Relaxed structures: TiAl3

In TiAl3, one Ti atom in 8 was replaced by Ag, Cd or In. All runs used one cell of 32 atoms, in which the atoms and the lattice relaxed.

TiAl3 (Pm-3m), relaxed in BEEF-vdW (VASP):
{"group": "Pm-3m", "cell": {"a": 3.972}, "sites": [["Al", "3c", 0, 0.5, 0.5], ["Ti", "1a", 0, 0, 0]]}

Ag substituting for Ti in TiAl3 (Pm-3m), 1 in 8, relaxed in r2SCAN (our DFT code):
{"group": "Pm-3m", "cell": {"a": 7.936}, "sites": [["Ag", "1a", 0, 0, 0], ["Al", "12i", 0, 0.2516, 0.2516], ["Al", "12j", 0.2485, 0.2485, 0.5], ["Ti", "1b", 0.5, 0.5, 0.5], ["Ti", "3c", 0, 0.5, 0.5], ["Ti", "3d", 0, 0, 0.5]]}

Ag substituting for Ti in TiAl3 (Pm-3m), 1 in 8, relaxed in PBEsol (our DFT code):
{"group": "Pm-3m", "cell": {"a": 7.923}, "sites": [["Ag", "1a", 0, 0, 0], ["Al", "12i", 0, 0.2514, 0.2514], ["Al", "12j", 0.2486, 0.2486, 0.5], ["Ti", "1b", 0.5, 0.5, 0.5], ["Ti", "3c", 0, 0.5, 0.5], ["Ti", "3d", 0, 0, 0.5]]}

Ag substituting for Ti in TiAl3 (Pm-3m), 1 in 8, relaxed in BEEF-vdW (VASP):
{"group": "Pm-3m", "cell": {"a": 7.974}, "sites": [["Ag", "1a", 0, 0, 0], ["Al", "12i", 0, 0.252, 0.252], ["Al", "12j", 0.2488, 0.2488, 0.5], ["Ti", "1b", 0.5, 0.5, 0.5], ["Ti", "3c", 0, 0.5, 0.5], ["Ti", "3d", 0, 0, 0.5]]}

Cd substituting for Ti in TiAl3 (Pm-3m), 1 in 8, relaxed in r2SCAN (our DFT code):
{"group": "Pm-3m", "cell": {"a": 7.962}, "sites": [["Al", "12i", 0, 0.2535, 0.2535], ["Al", "12j", 0.249, 0.249, 0.5], ["Cd", "1a", 0, 0, 0], ["Ti", "1b", 0.5, 0.5, 0.5], ["Ti", "3c", 0, 0.5, 0.5], ["Ti", "3d", 0, 0, 0.5]]}

Cd substituting for Ti in TiAl3 (Pm-3m), 1 in 8, relaxed in PBEsol (our DFT code):
{"group": "Pm-3m", "cell": {"a": 7.95}, "sites": [["Al", "12i", 0, 0.2534, 0.2534], ["Al", "12j", 0.2492, 0.2492, 0.5], ["Cd", "1a", 0, 0, 0], ["Ti", "1b", 0.5, 0.5, 0.5], ["Ti", "3c", 0, 0.5, 0.5], ["Ti", "3d", 0, 0, 0.5]]}

Cd substituting for Ti in TiAl3 (Pm-3m), 1 in 8, relaxed in BEEF-vdW (VASP):
{"group": "Pm-3m", "cell": {"a": 8.001}, "sites": [["Al", "12i", 0, 0.2539, 0.2539], ["Al", "12j", 0.2493, 0.2493, 0.5], ["Cd", "1a", 0, 0, 0], ["Ti", "1b", 0.5, 0.5, 0.5], ["Ti", "3c", 0, 0.5, 0.5], ["Ti", "3d", 0, 0, 0.5]]}

In substituting for Ti in TiAl3 (Pm-3m), 1 in 8, relaxed in r2SCAN (our DFT code):
{"group": "Pm-3m", "cell": {"a": 7.979}, "sites": [["Al", "12i", 0, 0.2544, 0.2544], ["Al", "12j", 0.2495, 0.2495, 0.5], ["In", "1a", 0, 0, 0], ["Ti", "1b", 0.5, 0.5, 0.5], ["Ti", "3c", 0, 0.5, 0.5], ["Ti", "3d", 0, 0, 0.5]]}

In substituting for Ti in TiAl3 (Pm-3m), 1 in 8, relaxed in PBEsol (our DFT code):
{"group": "Pm-3m", "cell": {"a": 7.968}, "sites": [["Al", "12i", 0, 0.2546, 0.2546], ["Al", "12j", 0.2498, 0.2498, 0.5], ["In", "1a", 0, 0, 0], ["Ti", "1b", 0.5, 0.5, 0.5], ["Ti", "3c", 0, 0.5, 0.5], ["Ti", "3d", 0, 0, 0.5]]}

In substituting for Ti in TiAl3 (Pm-3m), 1 in 8, relaxed in BEEF-vdW (VASP):
{"group": "Pm-3m", "cell": {"a": 8.017}, "sites": [["Al", "12i", 0, 0.2548, 0.2548], ["Al", "12j", 0.2498, 0.2498, 0.5], ["In", "1a", 0, 0, 0], ["Ti", "1b", 0.5, 0.5, 0.5], ["Ti", "3c", 0, 0.5, 0.5], ["Ti", "3d", 0, 0, 0.5]]}
